Relaxed structures from a DFT study of Ni on Si's site at the Si core of the basal 90° Shockley partial in SiC (P63mc)

They can include metastable forms and reference structures, such as a clean host or a free molecule. Learned potentials proposed many of the starting structures, and made any amorphous part.

The defect in the dipole's cell (C448NiSi447, charge +2), relaxed in r2SCAN:
896
Lattice="19.5527 -20.1928 -1.5565 17.7566 20.1928 1.5522 0 0 12.3107" pbc="T T T"
Si 8.973 -2.385 -0.185
C 8.889 -5.503 -0.063
C 17.571 -17.964 -0.011
Si 19.368 -17.341 -0.007
C 19.451 -15.449 -0.009
Si 15.942 -14.789 -0.008
Si 21.243 -14.824 -0.01
C 15.97 -12.902 -0.01
C 21.282 -12.922 -0.012
Si 14.209 -12.267 -0.012
Si 19.512 -12.287 -0.011
Si 24.852 -12.315 -0.02
C 14.205 -10.397 -0.013
C 19.52 -10.396 -0.011
C 24.865 -10.401 -0.014
Si 12.43 -9.783 -0.016
Si 17.743 -9.764 -0.011
Si 23.084 -9.759 -0.012
Si 28.433 -9.769 -0.017
C 12.412 -7.913 -0.02
C 17.721 -7.872 -0.01
C 23.077 -7.845 -0.009
C 28.441 -7.836 -0.012
Si 8.882 -7.35 -0.036
Si 14.171 -7.278 -0.012
Si 19.49 -7.242 -0.009
Si 24.859 -7.205 -0.009
Si 30.234 -7.217 -0.016
C 14.131 -5.403 -0.008
C 19.438 -5.351 -0.007
C 24.835 -5.283 -0.005
C 30.259 -5.297 -0.018
Si 10.643 -4.885 -0.019
Si 5.406 -4.811 -0.021
Si 15.875 -4.746 -0.005
Si 21.201 -4.711 -0.007
Si 32.079 -4.698 -0.009
Si 26.623 -4.622 0.016
C 10.653 -3.055 -0.008
C 5.485 -2.926 -0.018
C 15.778 -2.855 0.003
C 21.091 -2.813 -0.009
C 32.156 -2.787 -0.01
Si 13.991 -2.253 0.005
Si 3.784 -2.238 0.012
Si 19.268 -2.2 -0.003
Si 24.658 -2.116 0.01
Si 30.377 -2.132 -0.016
C 13.792 -0.365 0.029
C 19.067 -0.314 0
C 35.986 -0.303 -0.003
C 26.583 -2.653 0.065
C 4.047 -0.346 0.073
Si 5.929 0.243 0.124
Si 11.994 0.229 0.073
Si 27.2 0.559 0.444
Si 9.406 0.204 1.203
C 8.069 -3.027 1.362
Si 25.091 0.542 1.43
C 8.969 2.095 1.414
C 20.223 -17.98 1.536
Si 22.037 -17.363 1.539
C 22.116 -15.467 1.531
C 16.806 -15.43 1.529
Si 23.919 -14.854 1.523
Si 18.587 -14.805 1.529
C 13.327 -12.875 1.528
C 18.623 -12.911 1.528
C 23.952 -12.941 1.521
Si 16.859 -12.276 1.527
Si 22.178 -12.298 1.526
C 11.55 -10.403 1.524
C 16.86 -10.395 1.527
C 22.19 -10.396 1.527
C 27.539 -10.412 1.521
Si 9.772 -9.801 1.521
Si 15.086 -9.77 1.526
Si 20.408 -9.763 1.528
Si 25.76 -9.761 1.524
C 9.764 -7.94 1.51
C 15.064 -7.889 1.525
C 20.392 -7.862 1.53
C 25.761 -7.835 1.528
Si 11.529 -7.321 1.525
Si 16.825 -7.254 1.529
Si 22.167 -7.229 1.53
Si 27.547 -7.198 1.528
C 6.254 -5.455 1.516
C 11.509 -5.462 1.529
C 16.775 -5.369 1.533
C 22.121 -5.331 1.531
C 27.555 -5.268 1.535
Si 8.027 -4.875 1.457
Si 13.242 -4.784 1.53
Si 18.528 -4.726 1.533
Si 23.892 -4.681 1.531
Si 29.383 -4.668 1.533
C 2.88 -2.87 1.543
C 13.17 -2.895 1.543
C 18.42 -2.831 1.538
C 23.785 -2.781 1.529
C 29.453 -2.765 1.538
Si 6.369 -2.358 1.527
Si 11.396 -2.31 1.527
Si 16.614 -2.216 1.544
Si 21.944 -2.178 1.531
Si 33.11 -2.179 1.535
C 21.713 -0.293 1.525
C 33.335 -0.281 1.515
Si 19.906 0.329 1.538
Si 35.151 0.339 1.532
Si 29.945 0.402 1.548
C 19.735 2.219 1.541
Si 5.179 2.795 1.546
Si 10.755 2.756 1.516
Si 16.161 2.821 1.547
Si 21.473 2.867 1.537
C 5.246 4.696 1.536
C 10.69 4.659 1.531
C 16.074 4.712 1.543
C 21.403 4.749 1.542
C 31.922 4.784 1.546
Si 7.056 5.304 1.509
Si 12.472 5.314 1.54
Si 17.842 5.355 1.542
Si 23.148 5.411 1.544
Si 28.427 5.474 1.546
C 7.076 7.227 1.526
C 12.445 7.226 1.541
C 17.802 7.25 1.543
C 23.122 7.284 1.542
C 28.428 7.33 1.541
Si 10.655 7.85 1.537
Si 16.014 7.869 1.543
Si 21.343 7.89 1.542
Si 26.652 7.924 1.541
C 10.658 9.771 1.541
C 16.007 9.765 1.544
C 21.329 9.765 1.541
C 26.644 9.78 1.534
Si 14.229 10.401 1.543
Si 19.557 10.397 1.543
Si 24.866 10.387 1.538
C 14.248 12.311 1.546
C 19.57 12.288 1.545
C 24.865 12.252 1.534
Si 16.038 12.929 1.546
Si 21.345 12.9 1.542
C 16.088 14.826 1.549
C 21.385 14.781 1.543
Si 27.668 -2.102 1.597
C 11.158 -0.42 1.594
C 1.33 -0.317 1.554
C 16.406 -0.33 1.563
Si 3.145 0.302 1.57
Si 14.577 0.286 1.586
C 3.346 2.193 1.553
C 14.39 2.178 1.551
C 30.091 2.291 1.561
C 24.914 2.393 1.551
Si 31.865 2.904 1.55
Si 26.655 3.018 1.591
C 26.666 4.862 1.568
Si 17.887 15.45 1.55
C 17.992 17.348 1.557
Si 16.244 17.994 1.555
C 6.741 -0.523 1.76
C 28.199 -0.249 1.751
C 8.274 -0.526 2.472
Si 8.806 -2.356 2.906
Si 8.881 -7.336 3.044
C 8.877 -5.478 3.02
Si 10.617 -4.829 3.05
C 26.565 -2.705 3.049
Si 24.678 -2.127 3.039
C 24.388 -0.241 3.004
Si 22.555 0.361 3.047
Si 7.941 2.717 2.972
C 7.954 4.64 3.026
C 17.568 -17.962 3.072
Si 19.365 -17.339 3.073
C 19.449 -15.448 3.069
Si 15.956 -14.772 3.068
Si 21.241 -14.823 3.068
C 15.978 -12.892 3.068
C 21.281 -12.921 3.065
Si 14.213 -12.266 3.067
Si 19.512 -12.287 3.067
Si 24.854 -12.317 3.058
C 14.207 -10.398 3.066
C 19.52 -10.395 3.067
C 24.866 -10.402 3.063
Si 12.433 -9.788 3.064
Si 17.742 -9.764 3.067
Si 23.083 -9.761 3.066
Si 28.432 -9.768 3.062
C 12.418 -7.923 3.059
C 17.721 -7.872 3.068
C 23.075 -7.848 3.068
C 28.44 -7.834 3.069
Si 14.174 -7.28 3.063
Si 19.489 -7.242 3.069
Si 24.855 -7.209 3.067
Si 30.233 -7.214 3.075
C 14.134 -5.404 3.065
C 19.438 -5.351 3.072
C 24.829 -5.293 3.067
C 30.258 -5.291 3.085
Si 5.406 -4.817 3.065
Si 15.875 -4.745 3.072
Si 21.201 -4.71 3.071
Si 32.083 -4.7 3.076
Si 26.616 -4.639 3.061
C 5.49 -2.94 3.074
C 10.574 -2.935 3.057
C 15.775 -2.852 3.08
C 21.092 -2.813 3.074
C 32.17 -2.799 3.085
Si 3.779 -2.248 3.082
Si 13.981 -2.247 3.087
Si 19.271 -2.2 3.078
Si 30.405 -2.118 3.079
C 13.707 -0.365 3.142
C 3.963 -0.35 3.113
C 19.077 -0.314 3.081
C 35.982 -0.301 3.084
C 30.798 -0.242 3.054
Si 5.761 0.24 3.148
Si 0.494 0.322 3.098
Si 17.261 0.312 3.091
Si 32.556 0.369 3.075
C 6.065 2.13 3.069
C 11.667 2.12 3.087
C 17.082 2.204 3.084
C 22.359 2.246 3.081
C 32.712 2.259 3.081
C 27.536 2.387 3.121
Si 13.458 2.782 3.091
Si 18.834 2.843 3.08
Si 24.064 2.943 3.088
Si 34.49 2.876 3.08
Si 29.289 3.018 3.084
C 13.381 4.68 3.081
C 18.749 4.729 3.081
C 24.034 4.807 3.096
C 29.303 4.861 3.079
Si 9.759 5.276 3.065
Si 15.16 5.334 3.083
Si 20.505 5.375 3.081
Si 31.076 5.45 3.081
Si 25.778 5.467 3.093
C 9.758 7.206 3.075
C 15.125 7.238 3.082
C 20.468 7.261 3.082
C 25.77 7.323 3.085
Si 7.978 7.857 3.069
Si 13.335 7.858 3.082
Si 18.685 7.879 3.081
Si 23.993 7.911 3.083
Si 29.314 7.932 3.079
C 13.333 9.767 3.083
C 18.673 9.765 3.082
C 23.982 9.773 3.078
Si 11.554 10.413 3.081
Si 16.898 10.399 3.083
Si 22.209 10.394 3.08
C 11.567 12.34 3.085
C 16.916 12.299 3.085
C 22.215 12.272 3.08
Si 13.365 12.947 3.085
Si 18.697 12.919 3.084
Si 23.988 12.871 3.073
C 18.748 14.809 3.088
C 13.406 14.851 3.088
Si 20.535 15.428 3.085
Si 15.218 15.465 3.09
C 15.317 17.367 3.093
Si 18.903 17.979 3.097
Si 11.824 0.22 3.189
Si 27.863 0.58 3.375
Si 8.338 0.213 4.294
C 8.055 -3.006 4.496
Si 29.972 0.568 4.518
C 8.796 2.081 4.503
C 20.22 -17.979 4.613
Si 22.033 -17.36 4.614
C 22.115 -15.465 4.606
C 16.802 -15.431 4.608
Si 23.918 -14.852 4.598
Si 18.585 -14.807 4.609
C 13.326 -12.878 4.606
C 18.622 -12.912 4.607
C 23.951 -12.941 4.597
Si 16.859 -12.276 4.608
Si 22.177 -12.298 4.603
C 11.55 -10.407 4.603
C 16.86 -10.394 4.607
C 22.19 -10.397 4.605
C 27.538 -10.412 4.598
Si 9.773 -9.803 4.597
Si 15.086 -9.769 4.605
Si 20.409 -9.763 4.606
Si 25.759 -9.762 4.602
C 9.765 -7.943 4.583
C 15.063 -7.888 4.605
C 20.393 -7.86 4.608
C 25.759 -7.835 4.606
Si 11.528 -7.318 4.589
Si 16.825 -7.254 4.607
Si 22.169 -7.228 4.607
Si 27.542 -7.193 4.607
C 6.255 -5.461 4.598
C 11.507 -5.456 4.582
C 16.774 -5.369 4.61
C 22.127 -5.326 4.609
C 27.531 -5.254 4.613
Si 8.019 -4.866 4.556
Si 13.248 -4.796 4.604
Si 18.528 -4.727 4.611
Si 23.902 -4.679 4.606
Si 29.333 -4.617 4.607
C 2.882 -2.865 4.623
C 13.183 -2.916 4.614
C 18.419 -2.833 4.616
C 23.818 -2.765 4.603
C 29.322 -2.627 4.605
Si 11.415 -2.363 4.627
Si 6.373 -2.299 4.61
Si 16.615 -2.217 4.619
Si 21.96 -2.182 4.609
Si 33.116 -2.174 4.617
Si 27.378 -2.107 4.628
C 1.344 -0.317 4.647
C 16.419 -0.331 4.627
C 21.748 -0.294 4.605
C 26.843 -0.265 4.639
C 33.339 -0.278 4.629
Si 14.602 0.287 4.642
Si 19.914 0.33 4.617
Si 35.148 0.341 4.629
Si 25.111 0.405 4.568
C 3.361 2.188 4.638
C 14.406 2.18 4.625
C 19.736 2.219 4.623
C 24.97 2.292 4.612
C 30.153 2.41 4.614
Si 10.685 2.683 4.6
Si 5.199 2.78 4.63
Si 16.168 2.825 4.623
Si 21.471 2.867 4.618
Si 26.666 3.015 4.618
Si 31.906 2.953 4.616
C 10.657 4.618 4.611
C 5.253 4.686 4.617
C 16.078 4.713 4.62
C 21.403 4.748 4.623
C 31.944 4.819 4.618
C 26.666 4.854 4.629
Si 7.063 5.291 4.588
Si 12.454 5.294 4.617
Si 17.844 5.357 4.62
Si 23.145 5.417 4.626
Si 28.43 5.471 4.62
C 7.079 7.219 4.604
C 12.437 7.215 4.618
C 17.803 7.251 4.62
C 23.12 7.287 4.624
C 28.428 7.328 4.619
Si 10.653 7.851 4.615
Si 16.015 7.87 4.62
Si 21.341 7.891 4.621
Si 26.652 7.924 4.622
C 10.658 9.771 4.619
C 16.008 9.766 4.621
C 21.328 9.766 4.619
C 26.643 9.778 4.615
Si 14.23 10.403 4.621
Si 19.556 10.397 4.621
Si 24.867 10.389 4.616
C 14.248 12.312 4.624
C 19.569 12.287 4.623
C 24.866 12.257 4.611
Si 16.038 12.93 4.625
Si 21.344 12.899 4.62
C 16.089 14.826 4.628
C 21.384 14.78 4.622
Si 17.887 15.451 4.628
C 17.993 17.35 4.636
Si 16.244 17.994 4.635
C 6.59 -0.403 4.689
Si 3.172 0.297 4.671
C 11.027 -0.533 4.837
C 9.483 -0.554 5.513
Si 8.973 -2.385 5.971
C 17.562 -17.964 6.15
C 19.448 -15.45 6.148
Si 15.941 -14.787 6.145
Si 21.241 -14.825 6.146
C 15.97 -12.902 6.145
C 21.281 -12.923 6.144
Si 14.208 -12.267 6.145
Si 19.512 -12.288 6.145
Si 24.852 -12.315 6.136
C 14.205 -10.398 6.144
C 19.52 -10.396 6.145
C 24.864 -10.401 6.141
Si 12.43 -9.785 6.141
Si 17.743 -9.764 6.146
Si 23.082 -9.762 6.144
Si 28.432 -9.768 6.139
C 12.412 -7.914 6.136
C 17.721 -7.872 6.146
C 23.074 -7.849 6.146
C 28.439 -7.833 6.144
Si 8.882 -7.35 6.12
Si 14.171 -7.279 6.144
Si 19.49 -7.243 6.147
Si 24.854 -7.212 6.146
Si 30.23 -7.209 6.14
C 8.888 -5.503 6.092
C 14.131 -5.403 6.147
C 19.439 -5.351 6.149
C 24.825 -5.296 6.15
C 30.248 -5.279 6.138
Si 10.643 -4.885 6.136
Si 5.406 -4.811 6.135
Si 15.875 -4.747 6.15
Si 21.202 -4.712 6.148
Si 32.071 -4.688 6.145
C 10.652 -3.055 6.147
C 5.485 -2.926 6.138
C 21.096 -2.812 6.149
C 32.137 -2.775 6.143
Si 30.352 -2.103 6.137
C 30.606 -0.201 6.132
Si 32.481 0.384 6.146
Si 27.512 0.581 6.091
C 11.693 2.121 6.143
C 27.538 2.386 6.142
Si 7.953 2.721 6.091
Si 24.089 2.926 6.139
Si 29.3 3.005 6.148
C 7.957 4.643 6.126
Si 9.76 5.28 6.145
Si 7.978 7.858 6.146
Si 19.363 -17.341 6.152
Si 26.612 -4.648 6.168
C 15.778 -2.856 6.158
C 26.551 -2.715 6.201
Si 13.99 -2.253 6.16
Si 3.785 -2.238 6.168
Si 19.271 -2.201 6.154
Si 24.669 -2.152 6.166
C 13.791 -0.366 6.184
C 4.047 -0.346 6.229
C 19.076 -0.315 6.159
C 24.379 -0.257 6.153
C 35.984 -0.301 6.166
Si 11.994 0.229 6.227
Si 0.486 0.323 6.176
Si 17.251 0.312 6.169
Si 22.533 0.365 6.157
C 6.096 2.139 6.185
C 17.08 2.203 6.165
C 22.373 2.246 6.158
C 32.692 2.264 6.159
Si 13.469 2.794 6.154
Si 18.833 2.842 6.162
Si 34.481 2.874 6.162
C 13.386 4.687 6.156
C 18.748 4.727 6.16
C 24.044 4.788 6.161
C 29.3 4.849 6.159
Si 15.163 5.338 6.157
Si 20.504 5.374 6.16
Si 25.79 5.444 6.172
Si 31.075 5.446 6.157
C 9.759 7.209 6.152
C 15.126 7.24 6.158
C 20.467 7.26 6.16
C 25.775 7.306 6.165
Si 13.335 7.858 6.156
Si 18.684 7.879 6.16
Si 23.997 7.905 6.161
Si 29.313 7.929 6.159
C 13.333 9.765 6.158
C 18.673 9.765 6.16
C 23.985 9.768 6.156
Si 11.554 10.411 6.159
Si 16.898 10.399 6.161
Si 22.211 10.391 6.158
C 11.57 12.334 6.164
C 16.916 12.299 6.163
C 22.216 12.269 6.158
Si 13.366 12.947 6.165
Si 18.698 12.919 6.162
Si 23.99 12.868 6.152
C 18.748 14.81 6.166
C 13.409 14.851 6.171
Si 20.535 15.431 6.165
Si 15.219 15.466 6.169
C 15.32 17.367 6.175
Si 18.905 17.98 6.178
Si 5.929 0.243 6.28
Si 9.406 0.204 7.358
C 8.069 -3.027 7.518
Si 8.028 -4.875 7.612
C 27.891 -0.208 7.627
C 8.969 2.095 7.569
C 20.222 -17.981 7.692
Si 22.036 -17.364 7.694
C 22.115 -15.468 7.686
C 16.796 -15.434 7.685
Si 23.918 -14.854 7.678
Si 18.581 -14.808 7.685
C 13.325 -12.884 7.684
C 18.62 -12.913 7.684
C 23.952 -12.942 7.677
Si 16.856 -12.279 7.684
Si 22.177 -12.298 7.682
C 11.55 -10.409 7.68
C 16.859 -10.397 7.683
C 22.19 -10.397 7.683
C 27.539 -10.411 7.677
Si 9.773 -9.804 7.677
Si 15.085 -9.772 7.683
Si 20.408 -9.764 7.684
Si 25.759 -9.762 7.68
C 9.765 -7.942 7.665
C 15.064 -7.891 7.681
C 20.392 -7.863 7.686
C 25.76 -7.836 7.684
Si 11.529 -7.321 7.681
Si 16.825 -7.255 7.685
Si 22.167 -7.232 7.685
Si 27.545 -7.198 7.687
C 6.254 -5.456 7.671
C 11.509 -5.462 7.685
C 16.775 -5.37 7.688
C 22.122 -5.332 7.688
C 27.547 -5.269 7.695
Si 13.242 -4.785 7.685
Si 18.528 -4.727 7.689
Si 23.893 -4.688 7.689
Si 29.364 -4.653 7.687
C 2.88 -2.871 7.699
C 13.169 -2.895 7.698
C 18.419 -2.833 7.692
C 23.793 -2.783 7.694
C 29.405 -2.728 7.689
Si 6.369 -2.358 7.682
Si 11.396 -2.31 7.682
Si 16.613 -2.217 7.699
Si 21.948 -2.186 7.693
Si 33.094 -2.174 7.688
Si 27.589 -2.11 7.698
C 11.157 -0.42 7.749
C 1.333 -0.317 7.711
C 16.403 -0.331 7.715
C 21.733 -0.296 7.695
C 33.302 -0.277 7.688
Si 3.146 0.302 7.726
Si 14.576 0.285 7.74
Si 19.909 0.329 7.699
Si 35.137 0.341 7.698
Si 25.025 0.511 7.68
Si 29.831 0.469 7.694
C 3.347 2.193 7.709
C 14.389 2.178 7.706
C 19.744 2.219 7.699
C 24.97 2.326 7.695
C 30.074 2.321 7.695
Si 5.18 2.795 7.701
Si 10.755 2.756 7.671
Si 16.159 2.822 7.702
Si 21.481 2.869 7.699
Si 31.859 2.912 7.694
Si 26.71 2.951 7.73
C 5.246 4.696 7.692
C 10.69 4.659 7.686
C 16.073 4.712 7.698
C 21.407 4.747 7.699
C 26.681 4.813 7.712
C 31.919 4.788 7.697
Si 7.056 5.304 7.664
Si 12.471 5.314 7.695
Si 17.841 5.356 7.698
Si 23.153 5.401 7.702
Si 28.433 5.461 7.703
C 7.076 7.227 7.682
C 12.445 7.226 7.696
C 17.801 7.25 7.698
C 23.124 7.276 7.699
C 28.428 7.32 7.697
Si 10.655 7.85 7.693
Si 16.014 7.87 7.698
Si 21.344 7.887 7.698
Si 26.654 7.919 7.7
C 10.657 9.771 7.697
C 16.007 9.765 7.699
C 21.331 9.763 7.697
C 26.645 9.776 7.692
Si 14.229 10.401 7.699
Si 19.558 10.396 7.698
Si 24.868 10.385 7.694
C 14.248 12.311 7.703
C 19.571 12.287 7.7
C 24.866 12.25 7.69
Si 16.038 12.93 7.703
Si 21.346 12.899 7.698
C 16.088 14.827 7.707
C 21.386 14.781 7.699
Si 17.886 15.45 7.707
C 17.991 17.348 7.714
Si 16.243 17.995 7.713
C 6.741 -0.523 7.915
C 8.275 -0.526 8.627
Si 8.806 -2.356 9.061
Si 7.942 2.717 9.128
C 17.559 -17.965 9.223
Si 19.36 -17.341 9.227
C 19.446 -15.449 9.224
Si 15.944 -14.784 9.226
Si 21.239 -14.824 9.223
C 15.972 -12.901 9.223
C 21.279 -12.922 9.221
Si 14.208 -12.272 9.224
Si 19.51 -12.288 9.223
Si 24.854 -12.317 9.214
C 14.206 -10.403 9.221
C 19.519 -10.396 9.223
C 24.866 -10.402 9.219
Si 12.433 -9.79 9.218
Si 17.742 -9.766 9.223
Si 23.084 -9.761 9.221
Si 28.432 -9.767 9.218
C 12.418 -7.924 9.214
C 17.72 -7.873 9.224
C 23.077 -7.847 9.224
C 28.439 -7.833 9.226
Si 8.882 -7.337 9.199
Si 14.173 -7.28 9.218
Si 19.489 -7.244 9.225
Si 24.858 -7.208 9.223
Si 30.231 -7.212 9.227
C 8.877 -5.478 9.175
C 14.134 -5.404 9.22
C 19.437 -5.352 9.227
C 24.834 -5.289 9.226
C 30.252 -5.286 9.233
Si 5.406 -4.817 9.22
Si 10.617 -4.829 9.205
Si 15.874 -4.745 9.227
Si 21.2 -4.714 9.227
Si 32.075 -4.696 9.229
Si 26.623 -4.629 9.228
C 5.491 -2.94 9.229
C 10.574 -2.935 9.212
C 15.774 -2.852 9.235
C 21.09 -2.817 9.229
C 32.147 -2.787 9.233
C 26.582 -2.674 9.229
Si 3.78 -2.248 9.237
Si 13.981 -2.247 9.242
Si 19.267 -2.202 9.232
Si 24.69 -2.15 9.218
Si 30.368 -2.133 9.233
C 19.066 -0.316 9.231
C 24.447 -0.26 9.216
C 35.981 -0.302 9.237
C 30.642 -0.237 9.209
Si 17.256 0.311 9.242
Si 22.551 0.363 9.231
Si 32.497 0.379 9.227
C 6.065 2.13 9.224
C 11.666 2.12 9.242
C 17.082 2.204 9.238
C 22.383 2.244 9.236
C 32.677 2.259 9.238
Si 13.457 2.782 9.246
Si 18.833 2.844 9.235
Si 34.473 2.874 9.237
Si 29.273 2.985 9.244
C 7.954 4.64 9.182
C 13.381 4.681 9.236
C 18.749 4.729 9.235
C 24.048 4.783 9.243
C 29.299 4.84 9.24
Si 9.759 5.276 9.221
Si 15.159 5.335 9.238
Si 20.504 5.375 9.236
Si 31.07 5.438 9.238
C 9.758 7.206 9.23
C 15.124 7.238 9.237
C 20.467 7.26 9.236
C 25.778 7.297 9.238
Si 7.978 7.858 9.224
Si 13.334 7.859 9.237
Si 18.684 7.879 9.236
Si 23.999 7.901 9.236
Si 29.312 7.924 9.237
C 13.332 9.767 9.238
C 18.673 9.765 9.237
C 23.987 9.765 9.233
Si 11.553 10.415 9.236
Si 16.898 10.399 9.238
Si 22.212 10.39 9.235
C 11.565 12.344 9.239
C 16.916 12.299 9.24
C 22.217 12.269 9.235
Si 18.698 12.918 9.24
Si 23.99 12.87 9.228
Si 13.363 12.951 9.239
C 18.748 14.809 9.243
C 13.401 14.858 9.242
Si 20.535 15.427 9.241
Si 15.214 15.468 9.244
C 15.306 17.372 9.248
C 3.966 -0.35 9.268
C 13.706 -0.365 9.296
Si 5.762 0.239 9.303
Si 11.823 0.22 9.344
Si 0.494 0.321 9.253
C 27.552 2.347 9.281
Si 24.1 2.921 9.265
Si 25.798 5.43 9.252
Si 18.904 17.979 9.253
Ni 27.834 0.424 9.448
Si 8.338 0.213 10.45
C 9.765 -7.943 10.737
Si 11.528 -7.319 10.744
C 11.507 -5.456 10.737
Si 8.019 -4.866 10.711
C 8.055 -3.006 10.652
C 21.713 -0.299 10.749
Si 29.916 0.541 10.722
C 8.796 2.081 10.659
Si 7.063 5.291 10.744
C 20.22 -17.979 10.764
Si 22.033 -17.36 10.767
C 22.115 -15.466 10.76
C 16.799 -15.434 10.763
Si 23.918 -14.852 10.753
Si 18.583 -14.808 10.764
C 13.323 -12.887 10.763
C 18.62 -12.913 10.762
C 23.951 -12.94 10.753
Si 16.856 -12.279 10.762
Si 22.178 -12.298 10.758
C 11.55 -10.407 10.756
C 16.859 -10.397 10.761
C 22.19 -10.395 10.76
C 27.538 -10.413 10.754
Si 9.773 -9.804 10.75
Si 15.085 -9.77 10.76
Si 20.409 -9.763 10.761
Si 25.76 -9.761 10.758
C 15.063 -7.889 10.759
C 20.394 -7.861 10.763
C 25.76 -7.833 10.762
Si 16.824 -7.254 10.762
Si 22.169 -7.228 10.763
Si 27.542 -7.191 10.765
C 6.255 -5.462 10.752
C 16.773 -5.37 10.765
C 22.127 -5.327 10.765
C 27.535 -5.248 10.774
Si 13.248 -4.795 10.759
Si 18.527 -4.727 10.766
Si 23.902 -4.678 10.765
Si 29.341 -4.629 10.768
C 2.882 -2.865 10.778
C 13.184 -2.916 10.77
C 18.417 -2.834 10.77
C 23.816 -2.773 10.763
C 29.347 -2.662 10.77
Si 11.415 -2.363 10.782
Si 6.373 -2.299 10.765
Si 16.614 -2.217 10.774
Si 21.954 -2.183 10.764
Si 33.109 -2.178 10.766
Si 27.457 -2.062 10.806
C 6.591 -0.403 10.845
C 1.347 -0.318 10.8
C 16.416 -0.331 10.78
C 33.316 -0.28 10.761
Si 3.173 0.297 10.825
Si 14.601 0.287 10.797
Si 19.9 0.328 10.764
Si 35.14 0.34 10.772
Si 25.21 0.417 10.776
C 3.361 2.187 10.792
C 14.405 2.18 10.779
C 19.736 2.219 10.771
C 24.98 2.287 10.792
C 30.098 2.361 10.791
Si 10.685 2.683 10.755
Si 5.2 2.78 10.785
Si 16.167 2.825 10.777
Si 21.473 2.868 10.774
Si 26.698 2.942 10.823
Si 31.875 2.93 10.784
C 10.657 4.618 10.766
C 5.253 4.685 10.772
C 16.078 4.713 10.775
C 21.403 4.749 10.773
C 26.678 4.813 10.791
C 31.925 4.798 10.778
Si 12.454 5.294 10.772
Si 17.843 5.357 10.775
Si 23.148 5.413 10.775
Si 28.431 5.45 10.786
C 7.079 7.219 10.759
C 12.437 7.215 10.773
C 17.803 7.251 10.775
C 23.121 7.284 10.772
C 28.429 7.314 10.777
Si 10.653 7.851 10.77
Si 16.015 7.87 10.775
Si 21.342 7.89 10.774
Si 26.655 7.915 10.775
C 10.657 9.771 10.773
C 16.007 9.766 10.776
C 21.329 9.765 10.774
C 26.645 9.772 10.767
Si 14.229 10.403 10.776
Si 19.557 10.397 10.776
Si 24.869 10.386 10.77
C 14.248 12.314 10.777
C 19.57 12.286 10.778
C 24.867 12.254 10.766
Si 16.038 12.931 10.779
Si 21.345 12.898 10.775
C 16.088 14.828 10.781
C 21.385 14.779 10.777
Si 17.887 15.451 10.782
C 17.99 17.351 10.79
Si 16.241 17.995 10.788
C 11.028 -0.533 10.993
C 27.075 -0.158 11.034
C 9.484 -0.554 11.669
Si 7.953 2.721 12.247
C 24.294 -0.254 12.258
C 30.621 -0.23 12.256
Si 0.487 0.323 12.325
Si 17.248 0.312 12.323
Si 22.524 0.354 12.285
Si 32.495 0.377 12.291
C 6.096 2.139 12.34
C 11.694 2.121 12.298
C 17.078 2.203 12.318
C 22.362 2.245 12.306
C 32.687 2.256 12.315
Si 13.47 2.794 12.309
Si 18.831 2.842 12.314
Si 24.073 2.941 12.311
Si 34.479 2.872 12.317
C 7.958 4.643 12.281
C 13.386 4.687 12.311
C 18.748 4.728 12.313
C 24.036 4.803 12.308
C 29.295 4.825 12.327
Si 9.76 5.28 12.3
Si 15.163 5.338 12.312
Si 20.504 5.374 12.313
Si 25.788 5.443 12.323
Si 31.064 5.433 12.32
C 9.759 7.209 12.307
C 15.126 7.24 12.313
C 20.468 7.261 12.313
C 25.775 7.307 12.314
Si 7.978 7.857 12.301
Si 13.335 7.857 12.311
Si 18.685 7.879 12.314
Si 23.996 7.904 12.312
Si 29.313 7.928 12.313
C 13.334 9.765 12.313
C 18.673 9.765 12.315
C 23.985 9.768 12.309
Si 11.555 10.41 12.313
Si 16.898 10.399 12.315
Si 22.211 10.391 12.313
C 11.571 12.332 12.315
C 16.916 12.299 12.317
C 22.216 12.269 12.313
Si 13.366 12.947 12.318
Si 18.698 12.919 12.317
Si 23.99 12.867 12.307
C 18.748 14.81 12.32
C 13.408 14.852 12.32
Si 20.535 15.43 12.319
Si 15.218 15.466 12.322
C 15.315 17.368 12.325
Si 18.905 17.98 12.332
C 27.515 2.367 12.4
Si 29.259 2.964 12.352
